Trigonal Ta2PtGa3 from first principles

This crystal was derived from Ta2PtAl3 (R-3m; itself a constructed crystal) by replacing Al by Cu, then replacing Cu by Ga.

r2SCAN: meta-GGA DFT (our DFT code), gave the structure
HSE06: hybrid DFT (our DFT code), relaxed for itself
PBEsol: plane-wave DFT (our DFT code), relaxed for itself
RPA@r2SCAN: random-phase approximation (VASP), at the r2SCAN geometry

Computing times, on virtual CPUs of a shared Intel Xeon server
Method | k-points | One run
r2SCAN (our DFT code) | 10×10×10 | 2.6 min on 1 CPU
PBEsol (our DFT code) | 10×10×10 | 76 s on 1 CPU
r2SCAN+SOC (our DFT code) | 10×10×10 | 3.1 min on 2 CPUs
HSE06 (our DFT code) | 8×8×8 | 2.4 min on 6 CPUs
HISS (our DFT code) | 8×8×8 | 1.8 min on 6 CPUs
RPA@r2SCAN (VASP) | n/a | not given
One run is the wall time to compute the 6-atom cell from scratch, at fixed geometry with those k-points, plus any analysis of its bands, orbitals and charges, which differs between methods. The RPA's time for a cell covers about twenty starts of its program, on the primitive cell and several k-meshes, which count as one run.

The RPA's numerical error is about 5 meV per atom in a crystal with a clear gap and 15 in one without, or at times three times that, so it doesn't resolve smaller differences. HSE06 tends to make a metal's bands too wide and its moments too large, so a GGA is often nearer to measurement. The density of states is a broadened average over interpolated bands, and can be 20% or more from the value at the Fermi level itself.

Trigonal, R-3m (No. 166, hexagonal axes), with a = 5.118 Å, c = 12.228 Å
Ga 9d (0, 1/2, 1/2)
Ta 6c (0, 0, 0.3795)
Pt 3a (0, 0, 0)

At 0 K, r2SCAN finds no imaginary vibration at the zone centre, though the machine-learned potential PET-OMat-S finds it unstable, with imaginary vibration at the zone centre (down to 49i cm⁻¹).

Property | Method and value
Formation energy (eV/atom) | r2SCAN gives −0.406, HSE06 gives −0.479, PBEsol gives −0.388, RPA@r2SCAN gives −0.408
Volume per atom (Å³) | r2SCAN gives 15.41, HSE06 gives 15.46, PBEsol gives 15.24
Bulk modulus (GPa) | PBEsol gives 198
Density of states at E_F (states/eV per atom) | r2SCAN gives 0.36, HSE06 gives 0.28, PBEsol gives 0.39
Shear modulus (GPa) | PBEsol gives 95
Debye temperature from elasticity (K) | PBEsol gives 350
Highest phonon at Γ (cm⁻¹) | r2SCAN gives 346, HSE06 gives 349, PBEsol gives 349

It has no band gap in r2SCAN, and the states at the Fermi level are mainly Ta d. It has none in HSE06 or HISS either.